Relaxed structures: GaN/In0.0625Al0.9375N on In0.0625Ga0.9375N(0001)

Each layer is strained to the substrate's lattice, and an alloy is one quasirandom cell.

A superlattice of the two layers (Al22Ga24In2N48), relaxed in r2SCAN:
96
Lattice="6.408 0 0 -3.204 5.5495 0 0 0 30.3433" pbc="T T T"
N 3.204 3.7 0.634
N 1.615 0.917 0.67
N 4.793 0.917 0.67
N 0 3.714 0.67
Ga 0 1.85 1.265
Ga 3.204 1.855 1.291
Ga -1.607 4.622 1.292
Ga 1.606 4.622 1.291
N 0 1.85 3.234
N 3.204 1.854 3.249
N -1.605 4.623 3.249
N 1.606 4.623 3.249
Ga 1.6 0.926 3.855
Ga 4.809 0.926 3.854
Ga 0 3.697 3.854
Ga 3.204 3.7 3.868
N 1.602 0.926 5.816
N 4.807 0.926 5.816
N 0 3.699 5.816
N 3.204 3.7 5.826
Ga 3.204 1.848 6.432
Ga 0 1.85 6.431
Ga -1.6 4.626 6.433
Ga 1.601 4.626 6.433
N 3.204 1.848 8.393
N 0 1.85 8.392
N -1.6 4.626 8.393
N 1.601 4.626 8.393
Ga 1.6 0.926 9.009
Ga 4.808 0.926 9.009
Ga 0 3.698 9.009
Ga 3.204 3.7 8.999
N 1.6 0.927 10.972
N 4.809 0.927 10.972
N 0 3.698 10.972
N 3.204 3.7 10.955
Ga 0 1.85 11.601
Ga 3.204 1.856 11.577
Ga -1.607 4.622 11.577
Ga 1.608 4.622 11.577
N 3.204 1.861 13.532
N -1.611 4.619 13.532
N 1.612 4.619 13.532
N 0 1.85 13.581
Ga 1.624 0.912 14.152
Ga 4.785 0.913 14.152
Ga 0 3.725 14.152
Ga 3.204 3.7 14.181
N 1.735 0.848 16.1
N 4.674 0.849 16.1
N 0 3.853 16.1
N 3.204 3.7 16.176
In 0 1.85 16.715
Al 3.204 1.837 16.721
Al -1.591 4.631 16.721
Al 1.591 4.631 16.721
N 3.204 1.844 18.633
N -1.597 4.627 18.633
N 1.597 4.627 18.633
N 0 1.85 18.843
Al 1.617 0.916 19.249
Al 4.791 0.916 19.249
Al 0 3.717 19.249
Al 3.204 3.699 19.189
N 1.614 0.917 21.133
N 4.793 0.917 21.132
N 0 3.714 21.132
N 3.204 3.699 21.081
Al 0 1.85 21.661
Al 3.204 1.859 21.669
Al -1.61 4.62 21.669
Al 1.61 4.62 21.669
N 3.204 1.865 23.546
N -1.616 4.616 23.546
N 1.616 4.616 23.546
N 0 1.849 23.573
Al 1.622 0.913 24.092
Al 4.785 0.913 24.092
Al 0 3.723 24.092
Al 3.204 3.699 24.135
N 1.733 0.849 25.966
N 4.675 0.849 25.966
N 3.204 3.699 26.046
N 0 3.85 25.966
In -0.001 1.849 26.596
Al 3.204 1.835 26.6
Al -1.59 4.632 26.6
Al 1.589 4.631 26.6
N 3.204 1.845 28.513
N -1.599 4.627 28.513
N 1.598 4.626 28.513
N 0 1.85 28.718
Al 1.618 0.915 29.128
Al 4.79 0.915 29.128
Al 0 3.718 29.128
Al 3.204 3.7 29.071

A superlattice of the two layers (Al23Ga24InN48), relaxed in r2SCAN:
96
Lattice="6.408 0 0 -3.204 5.5495 0 0 0 30.3433" pbc="T T T"
N 0 1.85 0.633
N 3.204 1.854 0.653
N -1.605 4.623 0.653
N 1.605 4.623 0.653
Ga 1.599 0.927 1.274
Ga 4.809 0.927 1.274
Ga 0 3.696 1.274
Ga 3.204 3.7 1.287
N 1.601 0.925 3.242
N 4.807 0.925 3.242
N 0 3.699 3.242
N 3.204 3.7 3.25
Ga 0 1.85 3.863
Ga 3.204 1.849 3.863
Ga -1.601 4.625 3.863
Ga 1.601 4.625 3.863
N 0 1.85 5.83
N 3.204 1.849 5.83
N -1.602 4.625 5.83
N 1.602 4.625 5.83
Ga 1.602 0.925 6.449
Ga 4.806 0.925 6.449
Ga 0 3.7 6.449
Ga 3.204 3.7 6.447
N 1.602 0.925 8.415
N 4.806 0.925 8.415
N 0 3.7 8.415
N 3.204 3.7 8.415
Ga 0 1.85 9.033
Ga 3.204 1.85 9.033
Ga -1.602 4.625 9.033
Ga 1.602 4.625 9.033
N 0 1.85 10.999
N 3.204 1.85 11
N -1.602 4.625 11
N 1.602 4.625 11
Ga 1.602 0.925 11.616
Ga 4.806 0.925 11.616
Ga 0 3.699 11.616
Ga 3.204 3.7 11.618
N 1.602 0.925 13.582
N 4.806 0.925 13.582
N 0 3.699 13.582
N 3.204 3.7 13.584
Ga 0 1.85 14.203
Ga 3.204 1.849 14.203
Ga -1.601 4.625 14.203
Ga 1.601 4.625 14.203
N 0 1.85 16.173
N 3.204 1.848 16.173
N -1.601 4.625 16.173
N 1.601 4.625 16.173
Al 1.601 0.926 16.72
Al 4.807 0.926 16.72
Al 0 3.698 16.72
Al 3.204 3.7 16.711
N 1.599 0.926 18.615
N 4.809 0.926 18.615
N 0 3.696 18.615
N 3.204 3.7 18.597
Al 0 1.85 19.184
Al 3.204 1.856 19.16
Al -1.608 4.621 19.16
Al 1.608 4.621 19.16
N 3.204 1.861 21.047
N -1.611 4.619 21.047
N 1.611 4.619 21.047
N 0 1.85 21.091
Al 1.625 0.911 21.606
Al 4.783 0.911 21.606
Al 0 3.726 21.606
Al 3.204 3.7 21.635
N 1.732 0.85 23.486
N 4.676 0.85 23.486
N 0 3.85 23.486
N 3.204 3.7 23.556
In 0 1.85 24.123
Al 3.204 1.836 24.12
Al -1.59 4.631 24.12
Al 1.59 4.631 24.12
N 3.204 1.846 26.04
N -1.599 4.626 26.04
N 1.599 4.626 26.04
N 0 1.85 26.253
Al 3.204 3.7 26.61
Al 1.62 0.915 26.662
Al 4.788 0.915 26.662
Al 0 3.72 26.662
N 1.617 0.916 28.55
N 4.791 0.916 28.55
N 0 3.717 28.55
N 3.204 3.7 28.518
Al 0 1.85 29.068
Al 3.204 1.852 29.103
Al -1.604 4.624 29.103
Al 1.604 4.624 29.103
